Relaxed point defects in TiGe2 (P6222)

Each is one defect in a periodic cell, named by the atoms that it adds and removes. Nearby atoms may have rearranged, and its site needn't be the most stable one. Unless it was free, the lattice is the bulk crystal's, which may come from another functional.

Ga in place of one Ti atom (GaGe48Ti23), relaxed in r2SCAN:
72
Lattice="4.9183 8.5187 0 4.9183 -8.5187 0 0 0 -13.5644" pbc="T T T"
Ti 4.918 4.259 -13.556
Ge 4.824 -7.025 -13.549
Ge 5.012 -1.494 -13.549
Ti 6.137 -6.389 -11.299
Ge 3.68 -4.963 -11.288
Ge 6.156 -3.555 -11.288
Ti 3.7 -2.13 -11.299
Ge 6.152 -0.707 -11.298
Ge 8.603 0.707 -11.298
Ti 6.125 2.127 -11.299
Ge 3.689 3.527 -11.291
Ge 6.147 4.991 -11.291
Ti 3.712 6.392 -11.299
Ge 1.148 -0.669 -11.206
Ge 3.77 0.669 -11.206
Ti 3.69 -6.391 -9.048
Ge 6.153 -4.965 -9.039
Ge 3.683 -3.553 -9.039
Ti 6.147 -2.128 -9.048
Ge 3.69 -0.735 -9.005
Ge 8.608 -0.709 -9.04
Ge 1.228 0.735 -9.005
Ge 6.147 0.709 -9.04
Ti 3.687 2.14 -9.017
Ge 6.158 3.547 -9.039
Ge 3.679 4.972 -9.039
Ti 6.149 6.379 -9.017
Ge 4.905 -7.104 -6.78
Ti 4.918 -4.259 -6.777
Ge 2.459 -2.855 -6.782
Ge 7.377 -2.85 -6.782
Ge 4.931 -1.414 -6.78
Ti 2.459 0 -6.782
Ti 7.377 0 -6.782
Ge 4.931 1.414 -6.785
Ge 7.377 2.85 -6.782
Ge 2.459 2.855 -6.782
Ti 4.918 4.259 -6.787
Ge 4.905 7.104 -6.785
Ge 1.228 -0.735 -4.56
Ge 3.69 0.735 -4.56
Ti 6.149 -6.379 -4.548
Ge 3.679 -4.972 -4.525
Ge 6.158 -3.547 -4.525
Ti 3.687 -2.14 -4.548
Ge 6.147 -0.709 -4.524
Ge 8.608 0.709 -4.524
Ti 6.147 2.128 -4.516
Ge 3.683 3.553 -4.526
Ge 6.153 4.965 -4.526
Ti 3.69 6.391 -4.516
Ge 3.77 -0.669 -2.358
Ge 1.148 0.669 -2.358
Ti 3.712 -6.392 -2.265
Ge 6.147 -4.991 -2.273
Ge 3.689 -3.527 -2.273
Ti 6.125 -2.127 -2.265
Ge 8.603 -0.707 -2.266
Ge 6.152 0.707 -2.266
Ti 3.7 2.13 -2.266
Ge 6.156 3.555 -2.277
Ge 3.68 4.963 -2.277
Ti 6.137 6.389 -2.266
Ti 4.918 -4.259 -0.008
Ge 2.459 -2.97 0
Ge 7.377 -2.861 0
Ga 2.459 0 0
Ti 7.377 0 0
Ge 5.012 1.494 -0.016
Ge 7.377 2.861 0
Ge 2.459 2.97 0
Ge 4.824 7.025 -0.016

Ga in place of one Ge atom (GaGe47Ti24), relaxed in r2SCAN:
72
Lattice="4.9183 8.5187 0 4.9183 -8.5187 0 0 0 -13.5644" pbc="T T T"
Ti 4.921 -4.213 -13.563
Ge 7.385 -2.849 -13.56
Ti 2.486 -0.011 -13.562
Ge 4.922 1.424 -13.563
Ge 2.415 2.816 -13.555
Ge 4.922 7.125 -13.563
Ge 3.705 -4.978 -11.313
Ge 6.164 -3.546 -11.296
Ti 3.693 -2.131 -11.308
Ge 1.225 -0.694 -11.314
Ge 6.155 -0.704 -11.298
Ge 3.708 0.708 -11.3
Ge 8.636 0.715 -11.32
Ti 1.253 2.136 -11.258
Ti 6.157 2.136 -11.306
Ge 3.68 3.552 -11.308
Ge 6.16 4.963 -11.307
Ti 3.699 6.385 -11.3
Ti 3.694 -6.387 -9.041
Ge 6.157 -4.959 -9.031
Ge 3.684 -3.553 -9.045
Ti 1.234 -2.128 -9.047
Ti 6.153 -2.125 -9.036
Ge 3.699 -0.707 -9.044
Ge 8.619 -0.698 -9.05
Ge 1.228 0.701 -9.032
Ge 6.148 0.712 -9.046
Ti 3.689 2.13 -9.04
Ge 6.158 3.557 -9.047
Ge 3.689 4.968 -9.041
Ge 4.922 -7.102 -6.781
Ti 4.922 -4.253 -6.781
Ge 2.46 -2.843 -6.785
Ge 7.383 -2.844 -6.778
Ge 4.921 -1.41 -6.781
Ti 2.464 0.001 -6.777
Ti 7.38 0.001 -6.785
Ge 4.922 1.412 -6.781
Ge 2.464 2.847 -6.777
Ge 7.379 2.847 -6.785
Ti 4.922 4.259 -6.781
Ge 4.921 7.105 -6.781
Ge 3.686 -4.959 -4.531
Ge 6.159 -3.553 -4.516
Ti 3.69 -2.124 -4.526
Ge 1.224 -0.699 -4.513
Ge 6.144 -0.707 -4.519
Ge 3.695 0.712 -4.516
Ge 8.615 0.702 -4.53
Ti 1.231 2.132 -4.52
Ti 6.154 2.13 -4.522
Ge 3.686 3.557 -4.515
Ge 6.154 4.968 -4.521
Ti 3.691 6.391 -4.515
Ge 3.681 -3.545 -2.265
Ti 6.151 -2.13 -2.254
Ge 3.688 -0.703 -2.264
Ge 6.136 0.708 -2.262
Ti 3.687 2.136 -2.256
Ti 8.591 2.137 -2.304
Ge 6.163 3.552 -2.254
Ge 3.684 4.964 -2.255
Ti 6.144 6.386 -2.262
Ge 6.139 -4.978 -2.248
Ge 8.619 -0.693 -2.248
Ge 1.208 0.715 -2.242
Ga 4.922 -7.101 0.001
Ge 2.459 -2.849 -0.002
Ge 4.922 -1.398 0.001
Ti 7.357 -0.011 0.001
Ge 7.429 2.816 -0.007
Ti 4.922 4.259 0.001
